Relaxed structures from a DFT study of an O vacancy holding one H in amorphous In-Ga-Zn oxide (In:Ga:Zn = 3:2:1)

They can include metastable forms and reference structures, such as a clean host or a free molecule. Learned potentials proposed many of the starting structures, and made any amorphous part.

A periodic cell (Ga24HIn36O101Zn12, charge +1), relaxed in r2SCAN:
174
Lattice="13.0751 0 0 0 13.0751 0 0 0 13.0751" pbc="T T T"
O 6.489 2.996 0.008
In 7.83 7.431 0.353
O 11.686 0.37 0.466
In 8.187 1.883 0.582
Zn 2.354 2.759 0.561
In 12.273 2.341 0.662
O 1.129 1.181 0.766
In 9.374 4.723 0.789
O 4.216 6.053 0.772
Zn 12.646 7.333 0.823
O 6.063 8.623 0.875
O 1.021 11.58 0.944
O 0.558 3.898 0.982
O 10.77 11.033 0.965
In 7.093 12.11 1.046
O 7.435 5.519 1.226
In 5.642 4.463 1.257
O 3.228 9.058 1.278
O 3.546 0.017 1.446
Ga 4.56 7.741 1.472
In 12.651 10.151 1.58
Ga 9.628 9.617 1.664
O 9.063 0.378 1.792
O 11.185 8.38 1.823
O 6.563 0.854 1.995
O 3.967 3.186 1.985
Ga 1.758 12.981 2.098
Zn 4.704 1.29 2.256
O 10.848 5.117 2.292
O 8.002 10.771 2.253
O 0.524 6.767 2.418
O 8.568 8.099 2.39
In 10.843 12.598 2.43
O 8.588 3.14 2.451
In 12.994 4.763 2.739
Ga 3.334 10.259 2.756
O 12.033 2.576 2.894
In 6.764 9.161 2.982
O 5.135 10.659 3.023
O 12.801 12.812 3.096
In 10.248 6.972 3.183
O 5.382 7.557 3.167
O 1.717 1.346 3.444
Zn 10.319 3.506 3.371
O 2.359 11.684 3.45
O 5.636 4.668 3.498
O 10.242 10.376 3.503
In 8.097 1.046 3.569
Ga 3.685 4.17 3.648
O 0.008 9.88 3.576
Zn 7.628 4.399 3.68
O 1.866 4.685 3.655
In 1.992 6.989 3.807
O 2.895 8.9 3.927
Ga 12.981 1.425 4.044
Zn 8.619 11.261 4.164
O 4.706 0.79 4.344
O 8.961 5.664 4.267
O 9.845 13.01 4.313
Ga 5.448 6.35 4.547
Ga 11.513 9.521 4.511
In 0.609 11.572 4.71
In 5.376 11.789 4.734
Ga 2.944 1.236 4.756
O 3.688 5.899 4.836
O 7.465 2.575 4.883
O 12.319 5.115 4.886
O 11.23 7.769 4.911
O 7.34 9.873 4.885
O 7.25 12.641 4.942
O 10.367 2.874 5.191
O 3.496 3.014 5.151
O 0.301 2.658 5.546
Zn 1.633 4.087 5.515
O 12.641 0.238 5.621
Ga 2.753 9.23 5.717
In 5.545 2.269 5.769
O 1.466 7.562 5.756
O 6.622 6.339 5.906
O 11.912 10.685 5.94
Ga 11.832 3.681 5.957
O 4.162 10.932 6.142
O 2.22 0.412 6.185
Ga 8.833 2.717 6.199
In 8.768 6.373 6.204
In 10.74 12.603 6.186
In 12.585 6.691 6.283
O 1.568 10.506 6.352
O 4.012 8.238 6.594
Ga 8.064 9.762 6.574
O 9.207 11.26 6.922
Zn 0.599 1.238 6.97
H 5.787 3.526 6.989
O 8.453 4.303 6.965
O 8.994 8.302 6.965
O 9.046 1.115 7.071
O 1.211 5.144 7.075
In 2.955 6.46 7.079
O 5.788 0.666 7.175
In 7.549 12.618 7.174
O 10.588 6.245 7.434
In 2.876 12.058 7.499
Zn 6.379 5.263 7.571
O 6.759 10.626 7.573
In 13.043 10.043 7.678
O 11.652 3.747 7.755
In 5.009 9.599 7.796
O 4.49 5.327 7.986
O 12.804 7.932 7.983
O 11.056 12.911 8.286
In 10.563 8.045 8.547
In 0.439 3.943 8.736
In 9.697 4.624 8.668
O 0.478 1.751 8.783
O 7.744 5.94 8.798
O 0.926 11.691 8.778
O 11.37 10 8.908
O 3.509 10.585 8.868
Zn 9.91 11.29 8.933
O 3.291 0.438 9.017
Ga 9.699 1.041 9.03
In 5.168 1.212 9.035
O 2.63 7.305 9.008
O 5.636 8.055 9.107
O 2.484 3.534 9.297
O 8.319 12.769 9.279
O 9.346 2.734 9.511
Ga 4.061 4.426 9.521
Ga 7.31 7.426 9.73
O 8.87 8.465 9.75
In 12.591 0.086 9.796
O 5.263 3.077 9.902
In 0.767 7.279 9.98
Ga 4.141 7.462 10.041
Ga 2.101 10.857 10.028
In 2.247 1.769 10.309
O 0.33 5.289 10.276
O 0.994 9.385 10.405
O 10.445 4.921 10.535
O 11.608 7.74 10.561
O 10.733 0.809 10.691
O 5.834 0.433 10.845
O 4.293 5.757 10.835
Ga 7.323 12.449 10.844
O 7.109 10.624 10.863
O 9.953 10.808 10.933
Zn 10.643 2.956 11.07
In 12.009 9.757 11.086
O 1.079 0.367 11.178
Ga 8.613 9.55 11.231
O 6.998 7.888 11.506
O 4.007 8.625 11.472
O 12.358 11.731 11.542
Ga 10.951 6.302 11.553
Zn 5.403 2.318 11.704
O 12.533 2.997 11.717
O 2.72 11.133 11.729
O 3.576 1.647 12.036
O 1.829 7.075 12.019
Ga 0.399 4.574 12.103
In 5.702 9.593 12.053
O 2.295 4.188 12.227
In 10.364 12.435 12.238
Ga 3.116 5.815 12.303
O 8.218 12.995 12.418
In 2.142 9.14 12.463
In 3.868 12.693 12.5
O 12.28 5.87 12.743
O 9.567 6.451 12.77
Ga 0.353 12.8 12.764
O 9.93 2.913 13.015
O 0.043 9.053 12.96
O 8.796 9.303 13.034
O 5.514 11.488 12.963

A periodic cell (Ga24HIn36O101Zn12, charge +1), relaxed in HSE06:
174
Lattice="13.0751 0 0 0 13.0751 0 0 0 13.0751" pbc="T T T"
O 6.462 2.969 0.048
In 7.836 7.437 0.331
O 11.685 0.378 0.456
In 8.179 1.896 0.613
Zn 2.314 2.809 0.628
In 12.28 2.336 0.674
O 1.133 1.195 0.775
In 9.362 4.736 0.803
O 4.228 6.059 0.768
Zn 12.635 7.346 0.842
O 6.072 8.631 0.859
O 1.008 11.605 0.942
O 0.526 3.907 1.006
O 10.77 11.045 0.967
In 7.094 12.117 1.023
O 7.423 5.53 1.17
In 5.648 4.472 1.258
O 3.236 9.055 1.284
O 3.538 0.025 1.464
Ga 4.577 7.748 1.46
In 12.644 10.174 1.565
Ga 9.631 9.615 1.657
O 9.073 0.415 1.817
O 11.18 8.386 1.837
O 6.567 0.829 2.009
O 3.964 3.201 1.996
Ga 1.754 12.978 2.103
O 7.987 10.781 2.231
Zn 4.71 1.299 2.254
O 10.827 5.13 2.313
O 0.523 6.751 2.425
O 8.562 8.105 2.374
In 10.828 12.596 2.431
O 8.579 3.163 2.457
In 12.971 4.771 2.755
Ga 3.323 10.225 2.787
O 12.03 2.571 2.895
In 6.77 9.168 2.974
O 5.116 10.632 3.065
O 12.776 12.813 3.094
In 10.218 6.983 3.191
O 5.395 7.568 3.152
Zn 10.317 3.483 3.364
O 2.343 11.66 3.443
O 1.709 1.318 3.461
O 5.654 4.668 3.482
O 10.239 10.378 3.484
In 8.086 1.017 3.585
O 13.071 9.9 3.551
Ga 3.682 4.174 3.655
Zn 7.639 4.392 3.716
O 1.852 4.67 3.652
In 1.989 6.942 3.798
O 2.857 8.861 3.933
Ga 12.973 1.416 4.044
Zn 8.614 11.244 4.157
O 8.937 5.703 4.292
O 9.838 12.996 4.318
O 4.701 0.8 4.356
Ga 5.453 6.346 4.515
Ga 11.512 9.523 4.482
In 0.602 11.569 4.696
In 5.352 11.81 4.729
Ga 2.939 1.242 4.769
O 3.692 5.893 4.782
O 7.478 2.551 4.891
O 12.339 5.113 4.91
O 11.237 7.776 4.888
O 7.387 9.83 4.868
O 7.236 12.616 4.937
O 3.496 3.013 5.145
O 10.373 2.885 5.198
O 0.292 2.645 5.543
Zn 1.622 4.081 5.513
O 12.642 0.221 5.611
O 1.446 7.515 5.745
Ga 2.637 9.133 5.721
In 5.557 2.263 5.766
O 6.601 6.336 5.895
O 11.915 10.677 5.922
Ga 11.838 3.676 5.965
O 2.226 0.405 6.192
Ga 8.844 2.703 6.207
In 8.742 6.364 6.238
O 4.21 10.999 6.191
In 10.745 12.587 6.177
In 12.544 6.699 6.282
O 1.561 10.492 6.337
O 3.95 8.247 6.614
Ga 8.077 9.747 6.564
O 9.214 11.253 6.899
Zn 0.6 1.224 6.961
H 5.737 3.53 6.962
O 8.486 4.292 6.973
O 9.001 8.29 6.969
O 9.058 1.099 7.067
O 1.242 5.122 7.089
In 2.932 6.454 7.12
O 5.861 0.705 7.185
In 7.564 12.595 7.167
O 10.589 6.254 7.439
In 2.886 12.053 7.5
Zn 6.332 5.333 7.585
O 6.772 10.599 7.561
In 13.027 10.054 7.665
O 11.687 3.768 7.759
In 4.995 9.614 7.768
O 4.455 5.316 7.997
O 12.8 7.945 7.961
O 11.083 12.908 8.268
In 10.562 8.047 8.551
In 0.467 3.935 8.743
In 9.732 4.614 8.655
O 0.493 1.745 8.775
O 7.739 5.982 8.759
O 0.932 11.675 8.778
O 11.372 9.994 8.902
O 3.505 10.577 8.868
Zn 9.926 11.293 8.932
O 3.341 0.446 8.979
Ga 9.723 1.03 9.015
In 5.205 1.237 9.022
O 2.616 7.306 9.03
O 5.617 8.067 9.092
O 8.369 12.737 9.267
O 2.481 3.523 9.355
O 9.387 2.726 9.488
Ga 4.055 4.424 9.543
Ga 7.305 7.457 9.71
O 8.874 8.477 9.746
In 12.598 0.091 9.792
O 5.265 3.088 9.902
In 0.761 7.272 9.999
Ga 2.099 10.823 10.019
Ga 4.133 7.482 10.051
In 2.286 1.721 10.286
O 0.335 5.283 10.275
O 0.987 9.368 10.41
O 10.42 4.943 10.527
O 11.609 7.746 10.559
O 10.743 0.79 10.676
O 5.937 0.48 10.787
O 4.278 5.771 10.837
Ga 7.374 12.457 10.836
O 7.136 10.637 10.889
O 9.982 10.796 10.947
Zn 10.614 2.97 11.085
In 12.022 9.761 11.079
O 1.051 0.407 11.181
Ga 8.631 9.553 11.231
O 7.003 7.903 11.49
O 4.018 8.659 11.469
O 12.372 11.73 11.537
Ga 10.948 6.307 11.553
Zn 5.431 2.285 11.694
O 2.686 11.131 11.728
O 12.489 3.023 11.758
O 3.61 1.577 11.986
O 1.853 7.093 12.012
In 5.718 9.604 12.048
Ga 0.385 4.578 12.11
In 10.384 12.435 12.226
O 2.278 4.206 12.274
Ga 3.116 5.819 12.312
O 8.243 12.986 12.434
In 2.148 9.139 12.471
In 3.825 12.664 12.54
O 12.296 5.902 12.726
O 9.577 6.45 12.78
Ga 0.347 12.816 12.761
O 5.509 11.506 12.945
O 9.878 2.935 13.016
O 0.057 9.065 12.972
O 8.815 9.288 13.027

A periodic cell (Ga24HIn36O101Zn12, net moment 1 μB), relaxed in r2SCAN:
174
Lattice="13.0751 0 0 0 13.0751 0 0 0 13.0751" pbc="T T T"
O 6.476 3.005 0.052
O 11.675 0.387 0.427
In 7.811 7.455 0.363
In 8.168 1.935 0.642
In 12.223 2.362 0.674
Zn 2.329 2.767 0.652
Zn 12.481 7.426 0.706
O 1.098 1.18 0.812
In 9.369 4.75 0.843
O 4.17 6.07 0.825
O 5.998 8.589 0.927
O 1.015 11.56 0.922
O 0.489 3.86 1.116
O 7.388 5.553 1.115
O 10.681 11.144 1.127
In 7.109 12.125 1.069
In 5.628 4.479 1.285
O 3.182 9.08 1.279
O 3.509 13.01 1.415
Ga 4.482 7.732 1.576
In 12.551 10.266 1.58
Ga 9.575 9.652 1.733
O 11.125 8.409 1.801
O 8.997 0.452 1.866
O 6.52 0.845 2
O 3.947 3.17 1.999
Ga 1.744 12.955 2.118
O 0.544 6.883 2.183
Zn 4.642 1.242 2.267
O 7.97 10.768 2.298
O 8.612 3.304 2.362
O 10.899 5.091 2.377
O 8.515 8.076 2.379
In 10.884 12.921 2.433
Ga 3.369 10.325 2.698
O 11.758 2.059 2.847
In 0.023 4.962 2.759
In 6.741 9.123 3.039
O 5.161 10.648 2.993
O 12.829 12.605 3.129
In 10.183 6.97 3.202
Zn 10.345 3.39 3.344
O 5.274 7.576 3.275
O 2.332 11.648 3.442
O 1.697 1.274 3.501
O 5.604 4.744 3.471
O 1.951 4.811 3.645
O 0.009 9.736 3.576
O 10.119 10.117 3.637
In 7.963 0.989 3.656
Ga 3.675 4.165 3.666
Zn 7.626 4.323 3.786
In 1.162 7.913 3.76
O 2.914 9.002 3.952
Ga 12.985 1.309 4.083
O 4.596 0.642 4.163
Zn 8.629 11.232 4.195
O 8.866 5.74 4.311
O 9.835 12.916 4.325
Ga 5.43 6.344 4.63
Ga 11.465 9.454 4.607
In 5.372 11.864 4.654
Ga 2.999 1.183 4.793
O 7.553 2.614 4.815
O 11.48 7.64 4.792
In 0.654 11.509 4.775
O 12.407 4.991 4.896
O 7.321 9.84 4.918
O 7.259 12.578 5.013
O 10.394 2.762 5.177
O 3.339 2.986 5.163
Zn 1.474 4.169 5.398
O 3.97 5.484 5.358
O 0.305 2.572 5.542
O 12.666 0.158 5.656
O 1.337 7.455 5.725
Ga 3.034 9.455 5.713
Ga 11.828 3.557 5.955
O 6.62 6.686 5.972
O 11.939 10.626 5.961
O 4.284 10.863 6.099
O 2.296 0.308 6.229
Ga 8.802 2.66 6.161
In 10.729 12.56 6.191
In 8.735 6.324 6.308
O 1.601 10.421 6.323
In 12.568 6.561 6.385
H 6.449 4.048 6.464
In 4.788 3.569 6.598
O 4.017 8.214 6.616
Ga 8.122 9.687 6.558
O 8.674 4.277 6.94
O 9.211 8.308 6.856
O 9.195 11.241 6.94
Zn 0.688 1.142 6.99
In 2.836 6.494 6.996
O 8.933 1.084 7.11
O 1.179 5.096 7.105
In 7.468 12.528 7.237
O 5.5 0.052 7.425
O 10.665 6.236 7.487
In 3.42 12.274 7.545
Zn 6.092 6.092 7.741
In 0.061 10.028 7.704
O 6.871 10.407 7.705
O 11.684 3.704 7.754
In 5.072 9.52 7.85
O 4.387 5.22 8.032
O 12.847 7.921 8.032
O 11.038 12.922 8.27
In 9.805 4.549 8.648
In 10.607 8.06 8.558
O 7.804 6.089 8.679
O 0.513 1.738 8.781
In 0.455 3.904 8.751
O 3.561 10.6 8.815
O 0.883 11.707 8.803
O 11.404 10.015 8.901
Zn 9.909 11.279 8.926
Ga 9.663 1.02 9.02
In 5.19 1.403 8.955
O 2.636 7.267 8.992
O 5.625 7.81 9.044
O 3.345 0.477 9.213
O 8.325 12.725 9.314
O 2.481 3.553 9.395
O 9.34 2.71 9.537
Ga 4.03 4.452 9.695
In 12.586 0.075 9.786
Ga 7.394 7.455 9.796
O 8.905 8.523 9.777
O 5.301 3.183 10.03
In 0.765 7.289 9.971
Ga 2.126 10.913 9.953
Ga 4.081 7.481 10.098
O 0.311 5.293 10.266
In 2.237 1.785 10.393
O 1.031 9.407 10.38
O 10.39 4.915 10.554
O 11.609 7.743 10.58
O 10.731 0.801 10.682
O 5.839 0.517 10.81
O 4.247 5.809 10.936
O 7.082 10.642 10.893
O 9.974 10.817 10.942
Ga 7.281 12.482 10.861
In 12.033 9.784 11.049
Zn 10.61 2.923 11.099
O 1.029 0.409 11.206
Ga 8.612 9.617 11.259
O 4.003 8.737 11.417
Ga 10.924 6.298 11.545
O 6.972 7.908 11.518
O 12.343 11.74 11.572
O 12.528 3.007 11.729
O 2.709 11.185 11.675
Zn 5.412 2.285 11.759
O 1.829 7.155 11.996
O 3.554 1.7 12.12
Ga 0.363 4.585 12.08
In 5.697 9.618 12.136
In 10.345 12.446 12.239
O 2.221 4.243 12.328
Ga 3.049 5.865 12.406
In 2.102 9.227 12.448
O 8.214 13.001 12.44
In 3.866 12.723 12.466
O 12.258 5.86 12.738
O 9.592 6.487 12.814
Ga 0.345 12.816 12.775
O 13.061 9.139 12.949
O 9.948 2.928 13.033
O 5.52 11.532 12.966
O 8.739 9.361 13.066

A periodic cell (Ga24HIn36O101Zn12, net moment 1 μB), relaxed in HSE06:
174
Lattice="13.0751 0 0 0 13.0751 0 0 0 13.0751" pbc="T T T"
O 6.449 2.977 0.098
In 7.808 7.452 0.347
O 11.67 0.394 0.424
In 8.159 1.954 0.687
In 12.2 2.364 0.699
Zn 12.477 7.426 0.73
O 1.097 1.197 0.831
Zn 2.215 2.881 0.844
O 4.174 6.073 0.809
In 9.354 4.765 0.86
O 5.998 8.6 0.904
O 0.997 11.585 0.922
In 7.106 12.127 1.042
O 7.369 5.555 1.068
O 10.686 11.147 1.136
O 0.428 3.844 1.227
In 5.62 4.486 1.287
O 3.179 9.076 1.274
O 3.495 13 1.454
Ga 4.491 7.737 1.553
In 12.549 10.273 1.558
Ga 9.577 9.64 1.726
O 11.116 8.403 1.809
O 9.002 0.488 1.895
O 6.521 0.812 2.016
O 3.927 3.189 2.029
Ga 1.725 12.953 2.131
O 0.544 6.893 2.213
Zn 4.642 1.254 2.263
O 7.958 10.771 2.27
O 8.6 3.343 2.37
O 10.871 5.114 2.405
O 8.5 8.068 2.368
In 10.876 12.922 2.433
Ga 3.358 10.307 2.703
In 13.069 5.002 2.815
O 11.724 2.024 2.863
In 6.741 9.129 3.021
O 5.144 10.635 3.002
O 12.815 12.601 3.13
In 10.141 6.976 3.229
O 5.277 7.587 3.25
Zn 10.332 3.382 3.352
O 2.308 11.622 3.436
O 1.686 1.258 3.521
O 5.602 4.762 3.46
O 1.935 4.784 3.647
O 13.068 9.736 3.551
O 10.103 10.092 3.622
In 7.959 0.956 3.675
Ga 3.673 4.195 3.697
Zn 7.619 4.322 3.821
In 1.153 7.936 3.776
O 2.907 8.998 3.967
Ga 12.973 1.295 4.087
O 4.581 0.651 4.162
Zn 8.624 11.212 4.182
O 9.838 12.887 4.331
O 8.838 5.762 4.359
Ga 5.427 6.361 4.611
Ga 11.456 9.444 4.58
In 5.355 11.883 4.622
Ga 2.995 1.202 4.804
O 7.583 2.588 4.814
O 11.465 7.638 4.788
In 0.636 11.491 4.755
O 12.402 4.986 4.922
O 7.345 9.805 4.894
O 7.243 12.551 5.001
O 10.393 2.774 5.196
O 3.352 2.998 5.181
O 3.954 5.521 5.326
Zn 1.471 4.157 5.405
O 0.298 2.555 5.541
O 12.679 0.132 5.649
O 1.302 7.409 5.712
Ga 3.043 9.5 5.713
O 11.928 10.608 5.941
Ga 11.837 3.543 5.965
O 6.592 6.715 5.963
O 4.286 10.897 6.088
Ga 8.805 2.655 6.178
In 10.745 12.523 6.178
O 2.339 0.321 6.251
H 6.43 4.097 6.302
O 1.56 10.392 6.29
In 8.691 6.31 6.362
In 12.543 6.56 6.388
Ga 8.117 9.668 6.541
In 4.809 3.582 6.595
O 3.98 8.247 6.638
O 9.19 8.29 6.882
O 9.194 11.223 6.908
Zn 0.704 1.114 6.984
O 8.685 4.262 6.978
In 2.816 6.508 6.98
O 8.923 1.078 7.119
O 1.201 5.081 7.111
In 7.496 12.508 7.222
O 5.561 0.09 7.415
O 10.664 6.237 7.5
In 3.517 12.329 7.545
Zn 6.036 6.161 7.732
In 0.044 10.024 7.686
O 6.856 10.396 7.672
O 11.731 3.711 7.759
In 5.061 9.528 7.86
O 4.365 5.216 8.009
O 12.841 7.922 8.023
O 11.067 12.919 8.242
In 9.879 4.52 8.638
O 7.758 6.13 8.639
In 10.599 8.053 8.565
In 0.508 3.883 8.74
O 0.543 1.727 8.774
O 3.565 10.638 8.795
O 0.856 11.681 8.817
In 5.272 1.451 8.933
O 11.402 9.997 8.89
Zn 9.933 11.274 8.92
Ga 9.695 0.999 9.003
O 2.624 7.258 8.985
O 5.594 7.833 9.057
O 3.428 0.526 9.175
O 8.402 12.665 9.295
O 9.396 2.691 9.52
O 2.486 3.55 9.472
Ga 4.042 4.453 9.681
In 12.604 0.08 9.783
Ga 7.383 7.468 9.788
O 8.911 8.508 9.793
Ga 2.119 10.887 9.932
O 5.329 3.215 10.021
In 0.754 7.278 9.952
Ga 4.051 7.482 10.11
O 0.31 5.28 10.239
In 2.304 1.744 10.397
O 1.034 9.384 10.372
O 10.366 4.932 10.551
O 11.614 7.745 10.579
O 6.031 0.605 10.703
O 10.751 0.771 10.667
Ga 7.356 12.476 10.846
O 4.22 5.806 10.93
O 7.117 10.642 10.907
In 12.055 9.785 11.039
O 10.016 10.788 10.965
Zn 10.582 2.927 11.122
O 1.015 0.451 11.213
Ga 8.639 9.609 11.266
O 4.01 8.763 11.405
Ga 10.917 6.304 11.548
O 6.965 7.906 11.51
O 12.365 11.738 11.573
Zn 5.468 2.251 11.732
O 2.673 11.171 11.664
O 12.479 3.03 11.785
Ga 0.339 4.595 12.04
O 1.852 7.157 11.96
O 3.641 1.596 12.052
In 5.713 9.622 12.119
In 10.371 12.435 12.229
O 2.165 4.255 12.413
Ga 3.037 5.851 12.407
In 2.104 9.211 12.435
In 3.8 12.673 12.532
O 8.251 12.969 12.455
O 12.273 5.88 12.72
O 9.594 6.48 12.822
Ga 0.34 12.843 12.777
O 5.519 11.549 12.927
O 9.908 2.942 13.05
O 0 9.138 12.953
O 8.752 9.336 13.064

A periodic cell (Ga24HIn36O101Zn12, charge -1), relaxed in r2SCAN:
174
Lattice="13.0751 0 0 0 13.0751 0 0 0 13.0751" pbc="T T T"
O 6.469 3.063 0.04
O 8.764 9.301 0.04
O 5.493 11.381 0.012
O 11.701 0.366 0.435
In 7.813 7.425 0.45
In 8.116 1.891 0.62
Zn 2.338 2.762 0.597
In 12.212 2.342 0.676
Zn 12.533 7.44 0.744
O 1.098 1.196 0.771
O 4.188 6.097 0.827
In 9.352 4.71 0.88
O 1.041 11.584 0.894
O 6.025 8.575 0.986
O 0.427 3.875 1.098
O 10.708 11.119 1.101
In 7.082 12.087 1.104
In 5.596 4.492 1.325
O 7.418 5.52 1.302
O 3.212 9.11 1.315
O 3.531 13.057 1.382
Ga 4.492 7.745 1.621
In 12.59 10.306 1.607
O 9.012 0.426 1.841
O 11.158 8.412 1.848
Ga 9.596 9.65 1.76
O 6.534 0.871 1.952
O 3.932 3.218 2.006
Ga 1.758 12.968 2.067
Zn 4.656 1.323 2.165
O 0.536 6.842 2.254
O 7.989 10.76 2.323
O 10.87 5.074 2.386
In 10.872 12.866 2.433
O 8.559 3.177 2.504
O 8.544 8.087 2.457
In 13.067 4.912 2.794
Ga 3.406 10.354 2.751
O 11.715 2.084 2.858
In 6.743 9.157 3.092
O 5.18 10.719 3.1
O 12.82 12.586 3.121
In 10.228 6.974 3.224
O 5.317 7.578 3.309
O 1.619 1.313 3.416
Zn 10.332 3.417 3.389
O 2.358 11.711 3.438
O 5.62 4.688 3.526
In 8.04 1.048 3.613
O 0.029 9.766 3.606
O 10.166 10.241 3.625
Zn 7.604 4.43 3.742
O 1.829 4.525 3.673
Ga 3.637 4.178 3.76
In 1.15 7.926 3.798
O 2.899 9.014 3.956
O 4.62 0.827 4.108
Ga 12.924 1.318 4.065
Zn 8.613 11.281 4.219
O 8.938 5.713 4.338
O 9.839 13 4.324
Ga 11.47 9.52 4.62
Ga 2.89 1.185 4.69
Ga 5.375 6.322 4.66
In 0.679 11.57 4.813
In 5.344 11.95 4.792
O 7.38 2.558 4.932
O 12.319 5.048 4.929
O 11.437 7.709 4.856
O 7.369 9.852 4.959
O 7.28 12.654 4.977
O 3.751 5.647 5.1
O 3.433 2.907 5.208
O 10.291 2.876 5.242
O 0.238 2.597 5.537
Zn 1.513 4.12 5.501
O 12.566 0.2 5.625
In 5.41 2.159 5.809
O 1.367 7.5 5.772
Ga 2.971 9.353 5.752
Ga 11.789 3.612 5.998
O 6.612 6.352 5.979
O 11.909 10.679 5.992
O 2.13 0.211 6.052
O 4.202 10.785 6.095
Ga 8.743 2.693 6.244
In 10.652 12.618 6.229
In 8.723 6.404 6.282
O 1.561 10.393 6.338
In 12.587 6.592 6.407
O 5.144 0.207 6.624
O 4.048 8.162 6.613
Ga 8.075 9.818 6.644
Zn 0.606 1.155 6.943
H 5.772 3.421 6.999
O 8.406 4.297 7.008
In 2.959 6.391 7.019
O 9.075 8.363 6.969
O 9.122 11.348 7.015
O 8.994 1.105 7.134
O 1.17 5.106 7.132
In 3.31 12.277 7.447
In 7.337 12.699 7.383
O 10.57 6.246 7.476
Zn 6.367 5.22 7.605
In 0.019 10.04 7.717
O 6.746 10.592 7.68
O 11.634 3.741 7.799
In 5.029 9.518 7.855
O 4.509 5.332 8.078
O 12.782 7.92 8.059
O 11.065 12.95 8.306
In 10.564 8.062 8.599
O 0.559 1.744 8.73
In 9.681 4.607 8.691
In 0.438 3.911 8.793
O 7.759 5.958 8.815
O 3.552 10.667 8.805
O 0.908 11.728 8.783
O 11.374 10.023 8.921
O 3.558 0.563 9.024
In 5.583 1.168 9.032
O 2.627 7.279 8.987
Zn 9.913 11.302 8.979
Ga 9.694 1.034 9.084
O 5.636 8.011 9.185
O 2.454 3.601 9.431
O 8.452 12.679 9.469
O 9.311 2.729 9.557
Ga 4.08 4.411 9.587
In 12.624 0.117 9.778
Ga 7.308 7.399 9.81
O 8.861 8.448 9.821
O 5.24 3.039 9.964
In 0.776 7.286 9.989
Ga 2.127 10.906 9.952
Ga 4.106 7.428 10.07
In 2.4 1.744 10.275
O 0.273 5.307 10.3
O 1.021 9.413 10.383
O 10.373 4.939 10.575
O 11.588 7.757 10.615
O 10.774 0.847 10.72
O 4.25 5.755 10.916
Ga 7.308 12.424 10.941
O 7.113 10.591 10.957
O 10.014 10.744 11.029
O 1.102 0.448 11.146
O 5.776 0.369 11.104
Zn 10.595 2.966 11.113
In 12.041 9.788 11.087
Ga 8.633 9.542 11.308
O 3.987 8.657 11.459
O 12.386 11.771 11.534
Ga 10.905 6.313 11.584
O 6.983 7.824 11.589
O 2.736 11.194 11.666
Zn 5.361 2.347 11.765
O 12.481 3.039 11.751
O 1.808 7.151 12.03
O 3.541 1.705 12.121
Ga 0.348 4.6 12.13
In 5.705 9.525 12.142
In 10.371 12.443 12.239
O 2.205 4.276 12.372
Ga 3.07 5.875 12.382
In 3.986 12.706 12.438
In 2.138 9.23 12.463
O 8.24 12.967 12.489
Ga 0.4 12.84 12.718
O 12.245 5.894 12.769
O 9.562 6.444 12.858
O 0.02 9.157 12.988
O 9.884 2.911 13.058
